Relaxed structures from a DFT study of the etch step (*Ge)(*Si)SiF2 + HF(g) + H2O(g) → (*Si)SiF3 + *GeH + H2O(g) (HF breaking the Si-Ge back bond, with H2O as the proton's relay; once the site has reacted with 1 HF) on Si0.5Ge0.5(100)-(2×1), with one H on each dimer atom

They can include metastable forms and reference structures, such as a clean host or a free molecule. Learned potentials proposed many of the starting structures, and made any amorphous part.

A slab (F2Ge28H24Si28), relaxed in r2SCAN+rVV10 with the first 32 atoms held:
82
Lattice="11.0667 0 0 0 11.0667 0 0 0 27.5" pbc="T T F"
H 3.598 0.842 6.015
H 9.121 0.841 6.005
H 4.704 1.916 6.021
H 10.257 1.954 6.036
H 0.807 3.582 6.037
H 6.372 3.599 6.017
H 1.93 4.685 6.029
H 7.483 4.721 6.046
H 9.133 6.326 6.044
H 3.584 6.371 6
H 4.724 7.489 6.036
H 10.237 7.505 6.044
H 0.831 9.102 6.049
H 6.342 9.119 6.042
H 1.928 10.234 6.017
H 7.467 10.225 6.018
Ge 2.767 0 6.959
Ge 8.3 0 6.959
Si 0 2.767 6.959
Ge 5.533 2.767 6.959
Ge 2.767 5.533 6.959
Si 8.3 5.533 6.959
Si 0 8.3 6.959
Si 5.533 8.3 6.959
Si 1.383 1.383 8.343
Ge 6.917 1.383 8.343
Si 4.15 4.15 8.343
Ge 9.683 4.15 8.343
Si 1.383 6.917 8.343
Si 6.917 6.917 8.343
Ge 4.15 9.683 8.343
Ge 9.683 9.683 8.343
Si 2.745 2.8 9.676
Si 0.035 5.517 9.702
Ge 5.528 5.539 9.722
Ge 2.751 8.281 9.74
Si 8.266 8.282 9.688
Si 5.543 11.064 9.712
Ge 11.063 0.047 9.76
Ge 8.336 2.738 9.789
Ge 4.148 1.409 11.03
Ge 9.645 6.873 11.031
Si 1.369 4.127 11.094
Si 6.933 4.167 11.055
Si 1.395 9.705 11.055
Ge 6.906 9.666 11.119
Si 9.716 1.396 11.234
Ge 4.156 6.923 11.223
Ge 5.584 2.815 12.431
Si 8.243 5.498 12.419
Ge 11.051 8.323 12.362
Si 2.771 11.064 12.357
Si 0.062 2.78 12.549
Ge 2.697 5.486 12.586
Si 5.537 8.347 12.602
Ge 8.321 11.026 12.598
Si 1.455 1.294 13.814
Si 6.98 6.907 13.829
Si 4.076 9.781 13.836
Ge 6.858 1.394 13.944
Ge 4.172 4.085 13.947
Ge 9.667 4.206 13.867
Ge 1.283 6.988 13.925
Si 9.776 9.612 13.899
Si 4.994 0.453 15.118
Si 10.526 6.05 15.139
Ge 8.807 7.793 15.128
Ge 2.259 8.881 15.118
Si 0.508 10.592 15.054
Ge 3.249 2.169 15.155
Si 5.491 5.661 15.15
Ge 8.476 2.618 15.276
H 9.532 1.576 15.677
F 4.48 6.705 15.83
F 6.232 4.982 16.392
H 5.335 0.039 16.509
H 10.865 5.666 16.54
H 0.178 10.988 16.453
H 2.822 2.515 16.588
H 7.934 3.228 16.563
H 8.378 8.166 16.554
H 2.629 8.571 16.573

A slab (F3Ge28H27OSi28), relaxed in r2SCAN+rVV10 with the first 32 atoms held:
87
Lattice="11.0667 0 0 0 11.0667 0 0 0 27.5" pbc="T T F"
H 3.598 0.842 6.015
H 9.121 0.841 6.005
H 4.704 1.916 6.021
H 10.257 1.954 6.036
H 0.807 3.582 6.037
H 6.372 3.599 6.017
H 1.93 4.685 6.029
H 7.483 4.721 6.046
H 9.133 6.326 6.044
H 3.584 6.371 6
H 4.724 7.489 6.036
H 10.237 7.505 6.044
H 0.831 9.102 6.049
H 6.342 9.119 6.042
H 1.928 10.234 6.017
H 7.467 10.225 6.018
Ge 2.767 0 6.959
Ge 8.3 0 6.959
Si 0 2.767 6.959
Ge 5.533 2.767 6.959
Ge 2.767 5.533 6.959
Si 8.3 5.533 6.959
Si 0 8.3 6.959
Si 5.533 8.3 6.959
Si 1.383 1.383 8.343
Ge 6.917 1.383 8.343
Si 4.15 4.15 8.343
Ge 9.683 4.15 8.343
Si 1.383 6.917 8.343
Si 6.917 6.917 8.343
Ge 4.15 9.683 8.343
Ge 9.683 9.683 8.343
Si 5.543 0 9.709
Si 2.746 2.799 9.677
Si 0.04 5.515 9.704
Ge 5.529 5.537 9.723
Ge 2.75 8.28 9.738
Si 8.268 8.281 9.688
Ge 11.06 0.049 9.761
Ge 8.333 2.738 9.79
Ge 4.15 1.409 11.031
Ge 9.647 6.87 11.029
Si 1.374 4.125 11.099
Si 6.929 4.163 11.06
Si 1.395 9.705 11.051
Ge 6.911 9.675 11.111
Si 9.712 1.398 11.236
Ge 4.155 6.922 11.22
Ge 5.587 2.806 12.443
Si 8.244 5.498 12.418
Ge 11.052 8.322 12.36
Si 2.767 11.065 12.352
Si 0.058 2.783 12.55
Ge 2.708 5.482 12.595
Si 5.529 8.365 12.582
Ge 8.315 11.031 12.606
Si 1.458 1.298 13.807
Si 6.981 6.94 13.797
Si 4.081 9.793 13.832
Ge 9.657 4.202 13.875
Ge 1.282 6.982 13.923
Si 9.781 9.616 13.897
Ge 6.852 1.389 13.97
Ge 4.178 4.073 13.966
Si 0.517 10.592 15.049
Si 4.986 0.451 15.146
Si 5.572 5.626 15.12
Si 10.52 6.049 15.137
Ge 8.806 7.798 15.12
Ge 2.267 8.877 15.105
Ge 3.238 2.16 15.175
Ge 8.506 2.582 15.287
H 9.587 1.523 15.564
F 4.584 6.568 16.002
F 6.465 4.955 16.265
H 10.857 5.676 16.542
H 8.365 8.168 16.544
H 0.196 10.978 16.454
H 5.32 11.062 16.522
H 2.748 2.509 16.583
H 8.042 3.122 16.63
H 2.646 8.559 16.559
F 5.333 2.661 17.528
H 4.135 5.532 17.616
H 4.881 3.466 17.772
O 4.049 4.784 18.222
H 4.369 5.104 19.07

A slab (F3Ge28H27OSi28), relaxed in r2SCAN+rVV10 with the first 32 atoms held:
87
Lattice="11.0667 0 0 0 11.0667 0 0 0 27.5" pbc="T T F"
H 3.598 0.842 6.015
H 9.121 0.841 6.005
H 4.704 1.916 6.021
H 10.257 1.954 6.036
H 0.807 3.582 6.037
H 6.372 3.599 6.017
H 1.93 4.685 6.029
H 7.483 4.721 6.046
H 9.133 6.326 6.044
H 3.584 6.371 6
H 4.724 7.489 6.036
H 10.237 7.505 6.044
H 0.831 9.102 6.049
H 6.342 9.119 6.042
H 1.928 10.234 6.017
H 7.467 10.225 6.018
Ge 2.767 0 6.959
Ge 8.3 0 6.959
Si 0 2.767 6.959
Ge 5.533 2.767 6.959
Ge 2.767 5.533 6.959
Si 8.3 5.533 6.959
Si 0 8.3 6.959
Si 5.533 8.3 6.959
Si 1.383 1.383 8.343
Ge 6.917 1.383 8.343
Si 4.15 4.15 8.343
Ge 9.683 4.15 8.343
Si 1.383 6.917 8.343
Si 6.917 6.917 8.343
Ge 4.15 9.683 8.343
Ge 9.683 9.683 8.343
Si 5.542 0 9.712
Si 2.744 2.8 9.678
Si 0.038 5.517 9.702
Ge 5.527 5.538 9.721
Ge 2.75 8.28 9.74
Si 8.268 8.281 9.687
Ge 11.065 0.046 9.76
Ge 8.335 2.737 9.788
Ge 4.149 1.413 11.034
Ge 9.652 6.876 11.028
Si 1.37 4.128 11.098
Si 6.93 4.165 11.054
Si 1.394 9.702 11.056
Ge 6.906 9.667 11.114
Si 9.719 1.398 11.232
Ge 4.148 6.915 11.223
Ge 5.577 2.827 12.44
Si 8.254 5.493 12.406
Ge 11.058 8.317 12.371
Si 2.771 11.062 12.355
Si 0.063 2.782 12.553
Ge 2.687 5.488 12.602
Si 5.532 8.344 12.588
Ge 8.325 11.028 12.59
Si 1.458 1.291 13.814
Si 6.997 6.915 13.797
Si 4.071 9.768 13.831
Ge 6.858 1.39 13.932
Ge 9.669 4.213 13.871
Si 9.777 9.617 13.893
Ge 4.162 4.089 13.973
Ge 1.274 6.983 13.952
Si 5.004 0.435 15.104
Si 5.497 5.701 15.116
Ge 8.801 7.802 15.116
Ge 2.258 8.877 15.128
Si 0.51 10.591 15.055
Ge 3.261 2.148 15.159
Si 10.507 6.055 15.16
Ge 8.464 2.625 15.269
H 9.512 1.592 15.714
F 4.54 6.787 15.807
F 6.206 5.04 16.416
F 2.236 5.122 16.436
H 5.348 0.024 16.498
H 7.897 3.252 16.541
H 8.344 8.176 16.534
H 0.174 10.994 16.452
H 2.828 2.424 16.605
H 10.77 5.686 16.575
H 2.637 8.583 16.582
H 2.898 4.988 17.12
H 4.898 4.775 17.795
O 4.019 4.671 18.187
H 3.959 3.745 18.438

A slab (F3Ge28H25Si28), relaxed in r2SCAN+rVV10 with the first 32 atoms held:
84
Lattice="11.0667 0 0 0 11.0667 0 0 0 27.5" pbc="T T F"
H 3.598 0.842 6.015
H 9.121 0.841 6.005
H 4.704 1.916 6.021
H 10.257 1.954 6.036
H 0.807 3.582 6.037
H 6.372 3.599 6.017
H 1.93 4.685 6.029
H 7.483 4.721 6.046
H 9.133 6.326 6.044
H 3.584 6.371 6
H 4.724 7.489 6.036
H 10.237 7.505 6.044
H 0.831 9.102 6.049
H 6.342 9.119 6.042
H 1.928 10.234 6.017
H 7.467 10.225 6.018
Ge 2.767 0 6.959
Ge 8.3 0 6.959
Si 0 2.767 6.959
Ge 5.533 2.767 6.959
Ge 2.767 5.533 6.959
Si 8.3 5.533 6.959
Si 0 8.3 6.959
Si 5.533 8.3 6.959
Si 1.383 1.383 8.343
Ge 6.917 1.383 8.343
Si 4.15 4.15 8.343
Ge 9.683 4.15 8.343
Si 1.383 6.917 8.343
Si 6.917 6.917 8.343
Ge 4.15 9.683 8.343
Ge 9.683 9.683 8.343
Si 2.734 2.807 9.673
Si 0.022 5.522 9.723
Ge 5.533 5.537 9.723
Ge 2.762 8.275 9.739
Si 8.265 8.281 9.693
Si 5.547 11.052 9.692
Ge 11.064 0.048 9.757
Ge 8.338 2.747 9.79
Ge 4.125 1.369 10.98
Si 1.393 9.694 11.04
Si 1.382 4.146 11.115
Si 6.92 4.157 11.066
Ge 9.602 6.861 11.069
Ge 6.916 9.683 11.113
Si 9.724 1.408 11.228
Ge 4.18 6.931 11.229
Si 2.757 11.059 12.345
Ge 5.571 2.733 12.358
Ge 11.064 8.309 12.35
Si 8.185 5.482 12.493
Si 0.06 2.793 12.555
Ge 2.737 5.503 12.609
Si 5.548 8.382 12.602
Ge 8.34 11.038 12.594
Si 1.464 1.308 13.804
Si 4.069 9.796 13.831
Ge 6.853 1.384 13.924
Ge 4.178 3.979 13.862
Ge 9.662 4.205 13.89
Ge 1.304 6.998 13.928
Si 6.989 7.003 13.895
Si 9.828 9.647 13.868
H 5.264 4.691 14.687
Si 0.52 10.628 15.047
Si 5.001 0.446 15.121
Ge 3.257 2.151 15.149
Si 10.547 6.06 15.132
Ge 8.893 7.855 15.107
Ge 2.254 8.905 15.123
Ge 8.305 2.761 15.296
F 4.134 6.503 15.734
Si 5.705 6.738 15.823
H 9.234 1.83 16.087
H 7.51 3.598 16.298
H 0.155 11.031 16.436
H 5.348 0.028 16.507
H 10.876 5.691 16.539
F 5.777 8.18 16.496
H 8.496 8.221 16.542
H 2.827 2.545 16.567
H 2.628 8.607 16.578
F 6.254 5.73 16.911
